Relaxed surfaces of HoVO4 (I41/amd)

Miller indices refer to the conventional cell with roughly a = 7.1 Å, c = 6.2 Å. A slab's termination, or an adsorbate's site, needn't be the most stable one. Unless it was free, the lattice is the bulk crystal's, which may come from another functional.

A (100) slab (6 Ho, 24 O and 6 V atoms), relaxed in r2SCAN:
36
Lattice="6.2576 0 0 0 7.0911 0 0 0 25.0535" pbc="T T F"
O 2.738 1.773 7.735
O 3.52 5.318 7.735
O 5.04 0.47 8.871
V 3.896 1.773 8.921
O 5.04 3.076 8.871
O 1.217 4.016 8.871
V 2.361 5.318 8.921
O 1.217 6.621 8.871
Ho 0.819 1.773 9.056
Ho 5.439 5.318 9.056
O 2.843 1.773 10.301
O 3.414 5.318 10.301
O 0.325 1.773 11.221
O 5.932 5.318 11.221
O 4.397 0.461 12.527
Ho 2.371 1.773 12.527
V 5.479 1.773 12.527
O 4.397 3.085 12.527
O 1.861 4.006 12.527
V 0.778 5.318 12.527
Ho 3.887 5.318 12.527
O 1.861 6.63 12.527
O 0.325 1.773 13.833
O 5.932 5.318 13.833
O 2.843 1.773 14.752
O 3.414 5.318 14.752
Ho 0.819 1.773 15.998
Ho 5.439 5.318 15.998
V 3.896 1.773 16.133
V 2.361 5.318 16.133
O 5.04 0.47 16.183
O 5.04 3.076 16.183
O 1.217 4.016 16.183
O 1.217 6.621 16.183
O 2.738 1.773 17.318
O 3.52 5.318 17.318

A (310) slab (10 Ho, 40 O and 10 V atoms), relaxed in r2SCAN:
60
Lattice="6.2576 0 0 -3.1288 11.212 0 0 0 27.9186" pbc="T T F"
O -0.501 8.153 7.718
O 2.01 9.448 8.383
V 0.759 8.399 8.822
O 0.349 4.58 8.856
Ho 3.889 8.291 9.036
O 1.816 7.059 9.229
O 4.296 6.19 9.51
O 5.859 1.246 9.997
V -0.788 4.983 9.982
Ho 2.276 5.039 10.109
O -0.288 8.868 10.15
O 4.333 3.738 10.359
O 1.901 2.858 10.63
V 0.76 1.649 11.112
O 3.451 9.077 11.053
Ho 3.937 1.704 11.244
O 0.26 5.422 11.286
O 1.917 0.406 11.478
O 1.272 10.772 11.897
O 2.788 5.742 12.15
Ho -0.769 9.538 12.242
V 2.349 9.517 12.295
O -0.28 2.111 12.415
O 1.249 8.281 12.714
O -1.278 7.397 12.967
O 3.454 2.4 13.286
Ho 0.75 6.167 13.391
V 3.9 6.156 13.386
O 3.441 9.936 13.527
O -1.272 4.916 13.805
O 1.272 4.054 14.113
O -0.312 10.246 14.391
Ho -0.75 2.802 14.528
V 2.357 2.814 14.533
O 2.804 6.57 14.632
O 1.278 1.573 14.952
O 5.009 0.688 15.205
O 0.28 6.858 15.504
V 0.78 10.665 15.624
Ho -2.36 10.644 15.676
O 3.47 3.228 15.768
O 1.856 9.41 16.022
O -1.917 8.564 16.441
O -0.26 3.547 16.633
Ho 2.32 7.265 16.674
V -0.76 7.321 16.807
O -0.322 11.105 16.866
O 4.356 6.111 17.289
O 1.925 5.231 17.559
O 0.288 0.101 17.769
Ho 3.981 3.93 17.81
V 0.788 3.986 17.937
O 0.399 7.723 17.921
O 1.962 2.779 18.408
O 4.441 1.911 18.69
Ho 2.369 0.678 18.883
V 5.498 0.571 19.097
O -0.349 4.39 19.063
O 1.119 10.733 19.536
O 0.501 0.816 20.2

A (110) slab (6 Ho, 24 O and 6 V atoms), relaxed in r2SCAN:
36
Lattice="5.9103 0 0 -2.5976 5.3088 0 0 0 29.7297" pbc="T T F"
O 3.971 0.659 7.635
O 0.64 1.996 7.635
V -0.649 1.327 8.503
Ho 1.007 3.982 8.725
O -0.949 2.766 9.461
O 2.963 5.197 9.461
O 2.083 2.76 10.209
O -0.069 5.204 10.209
V 2.306 1.327 11.122
Ho -1.948 3.982 11.074
O 0.952 0.893 12.047
O 3.66 1.761 12.047
O -0.355 3.538 12.677
O 2.368 4.425 12.677
Ho -0.649 1.327 13.623
V 1.007 3.982 13.604
O 3.395 0.091 14.533
O 1.216 2.564 14.533
O 0.44 0.091 15.197
O 4.171 2.564 15.197
Ho 2.306 1.327 16.107
V -1.948 3.982 16.126
O 2.601 3.538 17.053
O -0.587 4.425 17.053
O 3.907 0.893 17.683
O 0.705 1.761 17.683
V -0.649 1.327 18.608
Ho 1.007 3.982 18.655
O -0.872 2.76 19.52
O 2.886 5.204 19.52
O 2.006 2.766 20.268
O 0.008 5.197 20.268
Ho -1.948 3.982 21.004
V 2.306 1.327 21.227
O 1.016 0.659 22.094
O 3.595 1.996 22.094

A (100) slab (10 Ho, 40 O and 10 V atoms), relaxed in r2SCAN with the first 16 atoms held:
60
Lattice="6.2576 0 0 0 7.0911 0 0 0 32.1446" pbc="T T F"
O 0.309 1.773 13.838
O 5.948 5.318 13.838
O 2.819 1.773 14.761
O 3.438 5.318 14.761
O 5.003 0.462 16.072
Ho 0.782 1.773 16.072
V 3.911 1.773 16.072
O 5.003 3.084 16.072
O 1.255 4.007 16.072
V 2.347 5.318 16.072
Ho 5.475 5.318 16.072
O 1.255 6.63 16.072
O 2.819 1.773 17.383
O 3.438 5.318 17.383
O 0.309 1.773 18.307
O 5.948 5.318 18.307
O 2.738 1.773 7.732
O 3.519 5.318 7.732
O 5.041 0.47 8.869
V 3.896 1.773 8.918
O 5.041 3.075 8.869
O 1.217 4.016 8.869
V 2.361 5.318 8.918
O 1.217 6.621 8.869
Ho 0.818 1.773 9.058
Ho 5.44 5.318 9.058
O 2.843 1.773 10.298
O 3.415 5.318 10.298
O 0.328 1.773 11.224
O 5.93 5.318 11.224
O 4.389 0.462 12.535
Ho 2.36 1.773 12.513
V 5.477 1.773 12.532
O 4.389 3.084 12.535
O 1.869 4.008 12.535
V 0.78 5.318 12.532
Ho 3.898 5.318 12.513
O 1.869 6.629 12.535
O 4.389 0.462 19.609
Ho 2.36 1.773 19.631
V 5.477 1.773 19.613
O 4.389 3.084 19.609
O 1.869 4.008 19.609
V 0.78 5.318 19.613
Ho 3.898 5.318 19.631
O 1.869 6.629 19.609
O 0.328 1.773 20.921
O 5.93 5.318 20.921
O 2.843 1.773 21.847
O 3.415 5.318 21.847
Ho 0.818 1.773 23.087
Ho 5.44 5.318 23.087
V 3.896 1.773 23.227
V 2.361 5.318 23.227
O 5.041 0.47 23.276
O 5.041 3.075 23.276
O 1.217 4.016 23.276
O 1.217 6.621 23.276
O 2.738 1.773 24.413
O 3.519 5.318 24.413
